Relaxed point defects in Mg2Si2As3P (C2)

Each is one defect in a periodic cell, named by the atoms that it adds and removes. Nearby atoms may have rearranged, and its site needn't be the most stable one. Unless it was free, the lattice is the bulk crystal's, which may come from another functional.

Ir in place of one Si atom (As18IrMg12P6Si11, charge -1), loosely relaxed in r2SCAN:
48
Lattice="-3.222 8.8274 -5.1347 3.222 8.8274 5.1347 5.5766 0 -10.2819" pbc="T T T"
As 3.397 7.295 -11.735
As 3.447 13.05 -11.501
Mg 1.426 8.876 -10.985
As 5.574 9.962 -10.271
As 5.53 15.943 -10.27
Mg 3.787 5.812 -9.59
Mg 3.866 11.732 -9.36
As 1.783 4.366 -8.752
As 1.825 10.231 -8.786
Ir 6.044 3.007 -8.327
Si 5.977 8.677 -8.343
Si 5.985 14.663 -8.34
P 4.231 1.755 -7.679
P 4.182 7.488 -7.684
P 4.22 13.481 -7.581
Si 2.373 8.712 -7.069
Si 2.377 14.658 -7.052
Si 2.391 2.846 -7.036
As 6.584 10.241 -6.697
As 0.544 7.311 -6.587
As 0.561 13.198 -6.607
Mg -1.441 8.846 -5.887
Mg 4.707 5.833 -5.774
Mg 4.688 11.765 -5.759
As 2.793 4.153 -5.11
As 2.818 10.009 -5.138
As 2.798 15.945 -5.123
Mg 0.947 11.766 -4.475
Mg 0.942 5.885 -4.449
Mg 6.994 8.968 -4.435
As 5.059 7.333 -3.659
As -1.062 10.257 -3.748
Si 3.229 2.853 -3.203
Si 3.224 8.74 -3.191
Si 3.202 14.649 -3.19
P 1.385 1.661 -2.662
P 1.395 7.562 -2.583
P 1.369 13.469 -2.619
Si -0.452 2.874 -2.152
Si -0.422 8.778 -1.986
Si -0.458 14.586 -1.886
As 3.77 10.246 -1.468
Mg 1.74 11.742 -0.804
Mg 1.735 5.829 -0.733
As -0.053 3.985 -0.159
Mg 4.098 8.77 0.658
As 2.135 13.202 1.291
As 2.156 7.197 1.467

Ir in place of one Si atom (As18IrMg12P6Si11, charge +1), loosely relaxed in r2SCAN:
48
Lattice="-3.222 8.8274 -5.1347 3.222 8.8274 5.1347 5.5766 0 -10.2819" pbc="T T T"
As 3.382 7.261 -11.705
As 3.415 13.174 -11.746
Mg 1.414 8.783 -10.946
As 5.576 10 -10.239
Mg 3.727 11.724 -9.563
Mg 3.761 5.877 -9.516
As 1.762 10.217 -8.803
Ir 5.982 2.839 -8.324
Si 6.015 8.745 -8.292
Si 6.01 14.608 -8.315
P 4.165 1.682 -7.673
P 4.203 7.56 -7.675
P 4.168 13.438 -7.728
Si 2.321 2.875 -7.071
Si 2.365 8.733 -7.076
Si 2.362 14.632 -7.088
As 0.595 7.264 -6.596
As 6.576 10.24 -6.57
As 0.56 13.184 -6.607
Mg -1.364 8.796 -5.855
Mg 4.62 5.873 -5.814
Mg 4.583 11.759 -5.85
As 2.798 4.122 -5.13
As 2.749 10.014 -5.13
As 2.788 15.879 -5.137
Mg 0.962 5.869 -4.429
Mg 7.008 8.82 -4.443
Mg 0.933 11.792 -4.446
As 5.021 7.309 -3.678
As 5.014 13.165 -3.692
As -1.017 10.189 -3.636
Si 3.2 2.848 -3.186
Si 3.216 8.754 -3.191
Si 3.233 14.616 -3.2
P 1.393 1.663 -2.552
P 1.405 7.558 -2.571
P 1.419 13.431 -2.563
Si -0.44 2.837 -1.967
Si -0.396 8.714 -1.879
Si -0.36 14.648 -1.943
As 3.785 10.223 -1.446
Mg 1.862 5.919 -0.692
Mg 1.817 11.749 -0.688
As 0.021 4.107 -0.01
As 0.023 15.889 0.029
Mg 4.2 8.814 0.705
As 2.22 7.296 1.478
As 2.217 13.17 1.457

Ir in place of one Si atom (As18IrMg12P6Si11, charge +3), relaxed in r2SCAN:
48
Lattice="-3.222 8.8274 -5.1347 3.222 8.8274 5.1347 5.5766 0 -10.2819" pbc="T T T"
As 3.433 13.21 -11.834
As 3.376 7.227 -11.714
Mg 1.394 8.729 -10.965
As 5.56 10.033 -10.262
Mg 3.655 11.72 -9.593
Mg 3.781 5.901 -9.5
As 1.728 10.192 -8.835
Ir 6.002 2.842 -8.34
Si 5.996 8.755 -8.296
Si 6.009 14.592 -8.343
P 4.137 13.448 -7.798
P 4.181 1.733 -7.672
P 4.209 7.563 -7.656
Si 2.301 2.903 -7.095
Si 2.349 8.717 -7.101
Si 2.34 14.641 -7.122
As 0.619 7.213 -6.629
As 6.537 10.263 -6.578
Mg -1.306 8.768 -5.929
Mg 4.507 11.767 -5.919
Mg 4.606 5.896 -5.779
As 2.807 4.128 -5.153
As 2.681 10.015 -5.156
As 2.763 15.861 -5.164
Mg 7.032 8.81 -4.472
Mg 0.891 11.827 -4.511
Mg 0.956 5.855 -4.442
As 5.024 13.137 -3.766
As 5.031 7.353 -3.682
As -1.069 10.152 -3.614
Si 3.176 2.832 -3.225
Si 3.204 8.778 -3.213
Si 3.244 14.604 -3.249
P 1.38 1.651 -2.565
P 1.39 7.57 -2.616
P 1.421 13.417 -2.589
Si -0.464 2.818 -2.015
Si -0.318 14.696 -1.981
Si -0.4 8.681 -1.855
As 3.75 4.365 -1.535
As 3.791 10.228 -1.466
Mg 1.869 5.962 -0.742
Mg 1.828 11.75 -0.709
As 0.037 4.048 -0.026
As 0.064 15.91 0.014
Mg 4.206 8.812 0.674
As 2.197 7.31 1.434
As 2.212 13.163 1.434

Ir in place of one Si atom (As18IrMg12P6Si11, charge -3, atomic moments summing to 1.1 μB), loosely relaxed in r2SCAN:
48
Lattice="-3.222 8.8274 -5.1347 3.222 8.8274 5.1347 5.5766 0 -10.2819" pbc="T T T"
As 3.423 13.119 -11.815
As 3.408 7.196 -11.682
Mg 1.441 8.76 -10.943
As 5.462 9.904 -10.256
Mg 3.746 11.808 -9.64
Mg 3.933 5.669 -9.497
As 1.82 10.233 -8.806
Ir 5.726 2.85 -8.448
Si 5.989 8.73 -8.294
Si 6.013 14.645 -8.349
P 4.206 7.492 -7.663
P 4.204 13.445 -7.716
P 4.059 1.624 -7.487
Si 2.407 8.726 -7.077
Si 2.403 14.643 -7.096
Si 2.269 2.788 -7
As 0.565 7.331 -6.603
As 6.623 10.274 -6.622
As 0.636 13.166 -6.583
Mg 4.738 5.801 -5.789
Mg 4.67 11.795 -5.819
Mg -1.33 8.947 -5.721
As 2.84 10.02 -5.152
As 2.774 4.147 -5.106
As 2.78 15.911 -5.138
Mg 0.908 5.857 -4.466
Mg 7.1 9.01 -4.363
Mg 0.949 11.726 -4.401
As 5.065 7.339 -3.679
As -1.029 10.323 -3.55
As 5.009 13.168 -3.619
Si 3.221 2.851 -3.188
Si 3.218 8.737 -3.198
Si 3.221 14.646 -3.196
P 1.411 1.643 -2.611
P 1.423 7.522 -2.615
P 1.366 13.531 -2.619
Si -0.399 2.917 -2.075
Si -0.43 8.698 -1.997
Si -0.463 14.673 -1.895
As 3.583 10.276 -1.448
Mg 1.493 11.741 -0.847
Mg 1.905 5.924 -0.742
As 0.172 4.149 -0.217
As 0.038 15.985 0.029
Mg 4.149 8.839 0.646
As 2.127 13.137 1.273
As 2.205 7.319 1.468

Ir in place of one Si atom (As18IrMg12P6Si11, charge -2, atomic moments summing to 0.6 μB), loosely relaxed in r2SCAN:
48
Lattice="-3.222 8.8274 -5.1347 3.222 8.8274 5.1347 5.5766 0 -10.2819" pbc="T T T"
As 3.379 7.159 -11.66
Mg 1.412 8.699 -10.891
As 5.472 9.964 -10.278
As 5.568 15.911 -10.269
Mg 3.676 11.799 -9.689
Mg 3.925 5.702 -9.462
As 1.785 10.227 -8.799
Ir 5.749 2.862 -8.465
Si 5.991 8.783 -8.293
Si 5.995 14.606 -8.34
P 4.2 7.551 -7.667
P 4.166 13.416 -7.746
P 4.142 1.577 -7.477
Si 2.378 8.737 -7.071
Si 2.377 14.623 -7.098
Si 2.331 2.772 -6.994
As 6.527 4.35 -6.7
As 0.573 7.279 -6.606
As 6.632 10.295 -6.585
As 0.59 13.177 -6.587
Mg 4.672 5.879 -5.781
Mg -1.369 8.827 -5.794
Mg 4.627 11.782 -5.834
As 2.786 4.138 -5.107
As 2.774 10.043 -5.143
As 2.763 15.844 -5.117
Mg 0.929 5.853 -4.446
Mg 7.064 8.934 -4.363
Mg 0.821 11.718 -4.41
As 5.024 7.351 -3.656
As -1.139 10.214 -3.632
As 5.034 13.127 -3.623
Si 3.211 2.854 -3.183
Si 3.186 8.769 -3.193
Si 3.215 14.577 -3.18
P 1.418 1.642 -2.588
P 1.376 7.572 -2.626
P 1.331 13.468 -2.599
Si -0.368 2.915 -2.019
Si -0.495 8.696 -1.971
Si -0.501 14.653 -1.94
As 3.662 10.256 -1.434
Mg 1.92 6.011 -0.755
Mg 1.631 11.736 -0.778
As 0.225 4.205 -0.177
Mg 4.192 8.828 0.673
As 2.163 13.142 1.34
As 2.206 7.36 1.469

Ir in place of one Si atom (As18IrMg12P6Si11, atomic moments summing to 0.6 μB), loosely relaxed in r2SCAN:
48
Lattice="-3.222 8.8274 -5.1347 3.222 8.8274 5.1347 5.5766 0 -10.2819" pbc="T T T"
As 3.401 13.147 -11.793
As 3.365 7.221 -11.704
Mg 1.406 8.738 -10.912
As 5.566 15.894 -10.274
As 5.536 9.979 -10.241
Mg 3.712 11.748 -9.61
Mg 3.819 5.838 -9.518
As 1.771 10.223 -8.804
Ir 5.885 2.847 -8.396
Si 6.006 8.759 -8.279
Si 5.994 14.607 -8.342
P 4.198 7.557 -7.669
P 4.158 13.434 -7.742
P 4.16 1.62 -7.576
Si 2.323 2.828 -7.052
Si 2.363 8.737 -7.074
Si 2.36 14.633 -7.099
As 0.57 7.284 -6.603
As 6.6 10.271 -6.568
As 0.561 13.192 -6.606
Mg 4.641 5.85 -5.822
Mg -1.393 8.822 -5.826
Mg 4.596 11.778 -5.847
As 2.785 4.119 -5.129
As 2.755 10.035 -5.144
As 2.766 15.867 -5.134
Mg 0.938 5.86 -4.454
Mg 7.005 8.853 -4.409
Mg 0.889 11.774 -4.443
As 5.001 7.315 -3.687
As 5.031 13.161 -3.67
As -1.057 10.221 -3.611
Si 3.204 2.853 -3.186
Si 3.192 8.765 -3.205
Si 3.23 14.608 -3.197
P 1.395 1.671 -2.566
P 1.368 7.58 -2.62
P 1.392 13.448 -2.589
Si -0.422 2.888 -1.997
Si -0.406 14.647 -1.967
Si -0.45 8.711 -1.899
As 3.728 10.236 -1.45
Mg 1.88 5.985 -0.741
Mg 1.728 11.737 -0.741
As 0.117 4.175 -0.094
Mg 4.191 8.831 0.694
As 2.18 13.157 1.387
As 2.211 7.328 1.466

Ir in place of one Si atom (As18IrMg12P6Si11, charge +2, atomic moments summing to 0.6 μB), relaxed in r2SCAN:
48
Lattice="-3.222 8.8274 -5.1347 3.222 8.8274 5.1347 5.5766 0 -10.2819" pbc="T T T"
As 3.43 13.188 -11.777
As 3.38 7.246 -11.701
Mg 1.407 8.757 -10.942
As 5.574 10.022 -10.238
Mg 3.698 11.722 -9.559
Mg 3.772 5.893 -9.497
As 1.75 10.207 -8.808
Ir 5.999 2.837 -8.317
Si 6.009 8.752 -8.283
Si 6.01 14.599 -8.317
P 4.175 1.71 -7.664
P 4.21 7.563 -7.655
P 4.158 13.439 -7.743
Si 2.313 2.892 -7.07
Si 2.36 8.727 -7.076
Si 2.356 14.635 -7.092
As 0.609 7.242 -6.598
As 6.563 10.252 -6.562
Mg -1.337 8.781 -5.878
Mg 4.555 11.762 -5.865
Mg 4.61 5.884 -5.786
As 2.804 4.122 -5.128
As 2.725 10.016 -5.132
As 2.778 15.87 -5.137
Mg 0.925 11.807 -4.469
Mg 0.962 5.864 -4.424
Mg 7.019 8.812 -4.446
As 5.027 7.327 -3.668
As 5.023 13.158 -3.712
As -1.033 10.174 -3.608
Si 3.194 2.841 -3.191
Si 3.213 8.764 -3.192
Si 3.238 14.611 -3.209
P 1.401 7.562 -2.578
P 1.421 13.419 -2.564
P 1.395 1.654 -2.546
Si -0.442 2.823 -1.978
Si -0.334 14.673 -1.951
Si -0.393 8.695 -1.849
As 3.77 4.361 -1.488
As 3.795 10.223 -1.446
Mg 1.868 5.938 -0.702
Mg 1.834 11.751 -0.683
As 0.03 4.073 -0.001
As 0.043 15.899 0.034
Mg 4.205 8.812 0.702
As 2.209 7.302 1.469
As 2.218 13.167 1.464
